Relaxed structures: P-1 Ca2V2O7(100) on R-3c AlF3(01-12)

1 cell of Ca2V2O7(100) on 2 of AlF3(01-12), with [001] along [20-2-1]; the film is strained by +1.1% and −1.8% in the plane and +0.4% along its normal. The learned potential PET-MAD placed the film on the substrate, for up to three pairs of terminations. DFT then relaxed up to 6 Å on each side of the interface, with the rest of the substrate held and the rest of the film rigid, and the same atoms of each slab alone.

The interface (24 Al, 16 Ca, 72 F, 56 O and 16 V atoms), relaxed in r2SCAN+rVV10:
184
Lattice="4.7951 4.9969 0 -4.7951 4.9969 0 0 0 57.6" pbc="T T F"
F -0.484 1.122 6.74
F -0.484 6.119 6.74
F 1.519 2.048 8.121
F -3.69 4.502 8.066
F 1.105 4.502 8.066
F 1.519 7.045 8.121
Al 0.034 0.986 8.322
Al 0.034 5.983 8.322
Al -2.402 3.463 8.671
Al 2.393 3.463 8.671
F -0.945 2.482 8.833
F -1.369 4.879 8.784
F 3.426 4.879 8.784
F -0.945 7.479 8.833
F 0.468 0.884 10.175
F 0.468 5.881 10.175
F -2.943 3.39 10.315
F 1.852 3.39 10.315
F -1.443 1.811 11.616
F -0.96 4.304 11.613
F 3.835 4.304 11.613
F -1.443 6.808 11.616
Al 0.007 0.793 11.936
Al 0.007 5.79 11.936
Al -2.393 3.288 12.015
Al 2.402 3.288 12.015
F 0.957 2.273 12.332
F -3.354 4.771 12.332
F 1.441 4.771 12.332
F 0.956 7.269 12.332
F -0.484 0.692 13.712
F -1.913 3.191 13.712
F 2.882 3.191 13.712
F -0.485 5.689 13.712
F 1.441 1.61 15.091
F -3.839 4.108 15.091
F 0.956 4.108 15.091
F 1.441 6.607 15.091
Al 0 0.593 15.44
Al -2.398 3.092 15.44
Al 2.398 3.092 15.44
Al 0 5.59 15.44
F -0.956 2.075 15.79
F -1.441 4.573 15.79
F 3.354 4.573 15.79
F -0.956 7.072 15.79
F 1.913 2.993 17.169
F -4.311 5.491 17.169
F 0.484 5.491 17.169
F 1.913 7.99 17.169
F -0.957 3.911 18.548
F -1.441 6.409 18.548
F 3.354 6.409 18.548
F -0.957 8.908 18.548
Al 0 0.395 18.897
Al -2.398 2.894 18.897
Al 2.398 2.894 18.897
Al 0 5.392 18.897
F 0.956 1.877 19.247
F -3.354 4.376 19.247
F 1.441 4.376 19.247
F 0.957 6.874 19.247
F -1.913 2.795 20.626
F -0.484 5.293 20.626
F 4.311 5.293 20.626
F -1.913 7.792 20.626
F 0.942 3.709 22.003
F -3.362 6.204 22.012
F 0.92 8.702 21.985
F 1.424 6.204 22.081
Al -2.414 2.71 22.326
Al -0.017 0.199 22.372
Al 2.385 2.694 22.352
Al -0.023 5.182 22.389
F -0.972 1.694 22.7
F -1.485 4.2 22.651
F 3.327 4.184 22.707
F -0.966 6.681 22.734
F 1.874 2.586 24.085
F 0.355 4.953 24.14
F -4.344 5.099 24.111
F 1.941 7.736 24.052
F 3.287 6.04 25.362
F -1.021 8.536 25.413
F -1.554 5.926 25.513
Al 2.311 7.504 25.749
F -1.019 3.52 25.762
Al -2.417 7.462 25.789
Al 4.691 5.027 25.866
F 0.778 6.578 25.863
Al -0.066 5.02 25.963
F 0.905 1.495 26.163
F -3.492 3.954 26.224
F 1.442 4.001 26.219
F 2.439 7.079 27.436
F -1.864 7.47 27.478
O 4.121 4.978 27.689
O -0.07 5.25 27.836
O -0.162 2.772 28.413
Ca 1.819 3.98 28.686
Ca 0.559 7.556 28.698
V -0.795 1.313 28.833
O -2.706 4.41 28.78
V -1.213 4.876 29.224
O 2.493 6.193 29.665
O -1.232 6.453 29.845
O 0.313 0.965 30.185
O -0.801 3.915 30.682
O 1.822 3.492 30.92
O 0.606 8.302 31.081
V -4.264 4.937 31.578
O 0.649 5.756 31.922
Ca 2.58 7.14 31.862
V 0.634 4.116 31.959
Ca -1.37 7.185 32.018
O 3.939 5.109 32.508
O -2.881 5.356 32.454
O -0.598 3.256 33.114
O 1.686 3.805 33.513
O -0.835 6.615 34.233
O 1.887 6.969 34.155
V 0.419 3.049 34.652
Ca -2.476 4.964 34.709
O 0.385 1.402 34.825
Ca 3.263 4.992 34.756
V 0.516 7.111 35.139
O 0.387 8.784 35.538
O -0.659 3.81 35.671
O 1.92 3.355 35.981
O 0.723 6.202 36.61
O 3.309 5.747 36.922
O -2.53 5.769 37.05
V 2.131 2.444 37.45
O -2.537 3.16 37.763
Ca -0.614 4.558 37.836
V 2.227 6.509 37.938
Ca 0.329 9.587 37.88
O 0.761 2.579 38.435
O -1.316 7.942 38.355
O 0.958 5.755 39.077
O 3.242 6.304 39.476
O -1.352 4.471 40.118
O 0.721 9.114 40.196
V 1.975 5.548 40.614
Ca 0.024 2.494 40.718
Ca -0.92 7.463 40.671
O 1.941 3.901 40.787
V -2.723 4.613 41.102
O -2.852 6.286 41.501
O 0.897 6.309 41.634
O 3.476 5.854 41.943
O -2.516 3.704 42.572
O 0.069 3.249 42.884
O -0.974 8.268 43.013
V 3.687 4.943 43.412
O -0.981 5.659 43.725
Ca 1.885 2.092 43.843
Ca 0.942 7.057 43.799
V -1.012 4.011 43.901
O 0.24 0.447 44.318
O 2.317 5.078 44.398
O -2.282 3.257 45.039
O 0.003 3.807 45.438
O -2.547 6.694 46.096
O 0.23 6.949 46.056
V -1.233 2.966 46.596
Ca -4.069 4.915 46.581
O -1.24 1.32 46.708
Ca 1.552 4.973 46.764
V -1.171 7.125 46.967
O 3.534 3.768 47.439
O -2.426 3.613 47.59
O 0.207 3.276 47.862
O -1.003 6.1 48.374
O -3.98 5.598 48.904
O 1.649 5.715 49.075
V 0.568 2.283 49.306
Ca 3.546 4.611 49.716
V 0.215 6.343 49.72
Ca -2.242 4.118 49.785
O 1.903 2.921 50.058
O -0.841 2.237 50.236
O 0.438 7.983 50.183
O -0.481 5.361 50.842

The strained slab of P-1 Ca2V2O7(100) alone (16 Ca, 56 O and 16 V atoms), relaxed in r2SCAN+rVV10:
88
Lattice="4.7951 4.9969 0 -4.7951 4.9969 0 0 0 38.4" pbc="T T F"
O -0.134 1.684 7.626
O 0.247 4.778 8.247
O 3.763 4.061 8.302
O -2.509 4.133 8.42
Ca 1.656 2.911 8.691
V 3.981 5.702 8.758
Ca 0.662 7.432 8.764
V -1.164 4.757 9.173
O 2.555 6.328 9.426
O -1.391 6.444 9.578
O 0.415 0.945 10.095
O -0.821 3.766 10.62
O 1.825 3.411 10.886
O 0.683 8.274 11.036
V -4.212 4.918 11.506
Ca 2.64 7.059 11.732
O 0.645 5.719 11.763
V 0.638 4.072 11.881
Ca -1.31 7.141 11.896
O 3.973 5.082 12.416
O -2.847 5.371 12.38
O -0.6 3.244 13.036
O 1.685 3.793 13.435
O 1.886 6.956 14.077
O -0.837 6.602 14.155
V 0.417 3.036 14.573
Ca -2.478 4.951 14.63
O 0.384 1.389 14.746
Ca 3.261 4.98 14.677
V 0.515 7.099 15.06
O 0.386 8.772 15.46
O -0.661 3.798 15.593
O 1.918 3.342 15.902
O 0.722 6.189 16.532
O 3.307 5.734 16.843
O -2.531 5.757 16.972
V 2.13 2.432 17.371
O -2.539 3.147 17.684
Ca -0.615 4.546 17.758
Ca 0.328 9.575 17.802
V 2.226 6.496 17.86
O -1.317 7.93 18.277
O 0.76 2.566 18.357
O 0.956 5.743 18.998
O 3.241 6.292 19.398
O -1.354 4.458 20.04
O 0.719 9.101 20.117
V 1.973 5.535 20.536
Ca 0.022 2.482 20.64
Ca -0.922 7.45 20.593
O 1.94 3.888 20.709
V -2.725 4.601 21.023
O -2.853 6.274 21.422
O 0.895 6.297 21.556
O 3.474 5.841 21.865
O -2.518 3.691 22.494
O 0.068 3.236 22.806
O -0.975 8.256 22.934
V 3.686 4.931 23.334
O -0.983 5.646 23.647
Ca 0.941 7.045 23.72
Ca 1.884 2.08 23.765
V -1.013 3.998 23.822
O 0.239 0.435 24.24
O 2.315 5.066 24.32
O -2.283 3.245 24.961
O 0.002 3.794 25.36
O -2.548 6.681 26.018
O 0.229 6.937 25.978
V -1.234 2.954 26.517
Ca -4.07 4.903 26.502
O -1.241 1.308 26.63
Ca 1.55 4.961 26.685
V -1.173 7.113 26.889
O 3.532 3.756 27.361
O -2.428 3.601 27.512
O 0.205 3.263 27.783
O -1.005 6.088 28.296
O -3.982 5.586 28.825
O 1.648 5.702 28.996
V 0.567 2.27 29.228
Ca 3.544 4.598 29.638
V 0.214 6.331 29.642
Ca -2.243 4.106 29.707
O 1.901 2.908 29.979
O 0.437 7.971 30.105
O -0.842 2.225 30.157
O -0.483 5.349 30.763
